Relaxed structures: Fm-3m Al(100) on P-3m1 CaI2(0001)

15 cells of Al(100) on 7 of CaI2(0001), with [035] along [5-4-10]; the film is strained by +3.0% and −0.8% in the plane and −0.9% along its normal. The learned potential PET-MAD placed the film on the substrate, for up to three pairs of terminations. DFT then relaxed up to 6 Å on each side of the interface, with the rest of the substrate held and the rest of the film rigid, and the same atoms of each slab alone.

The interface (Al90Ca21I42), relaxed in r2SCAN+rVV10:
153
Lattice="-2.2363 11.6202 0 -8.9453 -7.7468 0 0 0 44.8" pbc="T T F"
I -8.947 -2.585 6.768
I -4.475 -2.585 6.768
I -6.711 1.289 6.768
I -2.238 1.289 6.768
I -8.947 5.162 6.768
I -4.475 5.162 6.768
I -2.238 9.035 6.768
Ca -6.713 -3.878 8.534
Ca -8.949 -0.005 8.534
Ca -4.476 -0.005 8.534
Ca -6.713 3.868 8.534
Ca -2.24 3.868 8.534
Ca -4.476 7.742 8.534
Ca -2.24 11.615 8.534
I -8.946 -5.164 10.311
I -6.71 -1.291 10.311
I -2.237 -1.291 10.311
I -8.946 2.583 10.311
I -4.473 2.583 10.311
I -6.71 6.456 10.311
I -2.237 6.456 10.311
I -8.945 -2.582 13.775
I -4.473 -2.582 13.775
I -6.709 1.291 13.775
I -2.236 1.291 13.775
I -8.945 5.165 13.775
I -4.473 5.165 13.775
I -2.236 9.038 13.775
Ca -6.709 -3.873 15.555
Ca -8.945 0 15.555
Ca -4.473 0 15.555
Ca 0 0 15.555
Ca -6.709 3.873 15.555
Ca -2.236 3.873 15.555
Ca -4.473 7.747 15.555
I -8.945 -5.165 17.334
I -6.709 -1.291 17.334
I -2.236 -1.291 17.334
I -8.945 2.582 17.334
I -4.473 2.582 17.334
I -6.709 6.456 17.334
I -2.236 6.456 17.334
I -8.94 -2.588 20.719
I -4.469 -2.59 20.721
I -6.704 1.284 20.717
I -2.231 1.285 20.719
I -8.937 5.159 20.719
I -4.466 5.159 20.719
I -2.231 9.032 20.718
Ca -6.705 -3.88 22.487
Ca -8.939 -0.005 22.484
Ca -4.468 -0.006 22.484
Ca -11.174 3.868 22.482
Ca -6.701 3.865 22.483
Ca -2.23 3.866 22.484
Ca -4.467 7.741 22.484
I -2.229 -1.295 24.249
I -8.939 2.578 24.249
I -6.702 6.447 24.249
I -8.941 -5.173 24.251
I -6.704 -1.296 24.252
I -4.464 2.575 24.25
I -2.23 6.45 24.251
Al -8.388 -7.045 27.993
Al -5.421 -4.449 28.005
Al -8.24 -4.192 28.003
Al -2.428 -1.883 28.009
Al -5.251 -1.623 28.005
Al -8.104 -1.358 28.007
Al -2.282 0.966 27.991
Al -5.112 1.215 27.997
Al -7.935 1.472 27.999
Al -2.128 3.809 27.994
Al -4.968 4.073 27.995
Al -7.794 4.324 27.994
Al -1.979 6.648 28.013
Al -4.809 6.907 28.003
Al -1.837 9.483 27.998
Al -6.902 -5.751 30.018
Al -3.919 -3.169 30.022
Al -6.752 -2.908 30.021
Al -9.586 -2.652 30.023
Al -0.934 -0.584 30.015
Al -3.768 -0.326 30.019
Al -6.6 -0.069 30.017
Al -9.433 0.192 30.022
Al -0.79 2.255 30.009
Al -3.62 2.514 30.009
Al -6.453 2.772 30.015
Al -9.285 3.03 30.009
Al -3.475 5.353 30.018
Al -6.306 5.612 30.013
Al -3.322 8.195 30.024
Al -8.391 -7.041 32.052
Al -5.412 -4.458 32.052
Al -8.243 -4.201 32.051
Al -2.427 -1.876 32.051
Al -5.259 -1.618 32.053
Al -8.094 -1.359 32.053
Al -2.278 0.966 32.053
Al -5.111 1.223 32.051
Al -7.942 1.481 32.052
Al -2.131 3.803 32.054
Al -4.964 4.063 32.052
Al -7.796 4.321 32.051
Al -1.981 6.645 32.05
Al -4.814 6.902 32.054
Al -1.831 9.488 32.054
Al -6.9 -5.75 34.077
Al -3.919 -3.168 34.077
Al -6.751 -2.909 34.077
Al -9.584 -2.651 34.077
Al -0.937 -0.585 34.077
Al -3.77 -0.327 34.077
Al -6.602 -0.069 34.077
Al -9.435 0.189 34.077
Al -0.788 2.255 34.077
Al -3.62 2.513 34.077
Al -6.453 2.772 34.077
Al -9.286 3.03 34.077
Al -3.471 5.354 34.077
Al -6.304 5.612 34.077
Al -3.322 8.194 34.077
Al -8.393 -7.041 36.073
Al -5.411 -4.458 36.073
Al -8.244 -4.2 36.073
Al -2.429 -1.876 36.073
Al -5.262 -1.618 36.073
Al -8.095 -1.36 36.073
Al -2.28 0.964 36.073
Al -5.113 1.222 36.073
Al -7.945 1.481 36.073
Al -2.131 3.805 36.073
Al -4.964 4.063 36.073
Al -7.796 4.321 36.073
Al -1.982 6.645 36.073
Al -4.814 6.903 36.073
Al -1.833 9.486 36.073
Al -6.903 -5.752 38.088
Al -3.921 -3.17 38.088
Al -6.754 -2.911 38.088
Al -9.587 -2.653 38.088
Al -0.94 -0.587 38.088
Al -3.772 -0.329 38.088
Al -6.605 -0.071 38.088
Al -9.438 0.187 38.088
Al -0.79 2.253 38.088
Al -3.623 2.512 38.088
Al -6.456 2.77 38.088
Al -9.288 3.028 38.088
Al -3.474 5.352 38.088
Al -6.307 5.61 38.088
Al -3.325 8.193 38.088

The strained slab of Fm-3m Al(100) alone (Al90), relaxed in r2SCAN+rVV10:
90
Lattice="-2.2363 11.6202 0 -8.9453 -7.7468 0 0 0 23.04" pbc="T T F"
Al -8.39 -7.039 6.468
Al -5.408 -4.456 6.468
Al -8.241 -4.198 6.468
Al -2.426 -1.874 6.468
Al -5.259 -1.616 6.468
Al -8.092 -1.358 6.468
Al -2.277 0.967 6.468
Al -5.11 1.225 6.468
Al -7.943 1.483 6.468
Al -2.128 3.807 6.468
Al -4.961 4.065 6.468
Al -7.794 4.323 6.468
Al -1.979 6.647 6.468
Al -4.812 6.906 6.468
Al -1.83 9.488 6.468
Al -6.899 -5.747 8.483
Al -3.917 -3.165 8.483
Al -6.75 -2.907 8.483
Al -9.582 -2.649 8.483
Al -0.935 -0.583 8.483
Al -3.768 -0.325 8.483
Al -6.601 -0.067 8.483
Al -9.433 0.192 8.483
Al -0.786 2.258 8.483
Al -3.619 2.516 8.483
Al -6.452 2.774 8.483
Al -9.284 3.032 8.483
Al -3.47 5.356 8.483
Al -6.303 5.615 8.483
Al -3.321 8.197 8.483
Al -8.389 -7.038 10.508
Al -5.408 -4.456 10.508
Al -8.24 -4.198 10.508
Al -2.426 -1.874 10.508
Al -5.258 -1.616 10.508
Al -8.091 -1.357 10.508
Al -2.277 0.967 10.508
Al -5.109 1.225 10.508
Al -7.942 1.483 10.508
Al -2.128 3.807 10.508
Al -4.96 4.066 10.508
Al -7.793 4.324 10.508
Al -1.979 6.648 10.508
Al -4.811 6.906 10.508
Al -1.829 9.488 10.508
Al -6.898 -5.747 12.523
Al -3.916 -3.165 12.523
Al -6.749 -2.906 12.523
Al -9.582 -2.648 12.523
Al -0.934 -0.582 12.523
Al -3.767 -0.324 12.523
Al -6.6 -0.066 12.523
Al -9.432 0.192 12.523
Al -0.785 2.258 12.523
Al -3.618 2.516 12.523
Al -6.451 2.775 12.523
Al -9.283 3.033 12.523
Al -3.469 5.357 12.523
Al -6.302 5.615 12.523
Al -3.32 8.197 12.523
Al -8.39 -7.038 14.519
Al -5.409 -4.455 14.519
Al -8.241 -4.197 14.519
Al -2.427 -1.873 14.519
Al -5.26 -1.615 14.519
Al -8.092 -1.357 14.519
Al -2.278 0.967 14.519
Al -5.11 1.225 14.519
Al -7.943 1.484 14.519
Al -2.129 3.808 14.519
Al -4.961 4.066 14.519
Al -7.794 4.324 14.519
Al -1.98 6.648 14.519
Al -4.812 6.906 14.519
Al -1.831 9.489 14.519
Al -6.901 -5.749 16.534
Al -3.919 -3.167 16.534
Al -6.752 -2.908 16.534
Al -9.584 -2.65 16.534
Al -0.937 -0.584 16.534
Al -3.77 -0.326 16.534
Al -6.603 -0.068 16.534
Al -9.435 0.191 16.534
Al -0.788 2.256 16.534
Al -3.621 2.514 16.534
Al -6.454 2.773 16.534
Al -9.286 3.031 16.534
Al -3.472 5.355 16.534
Al -6.304 5.613 16.534
Al -3.323 8.195 16.534
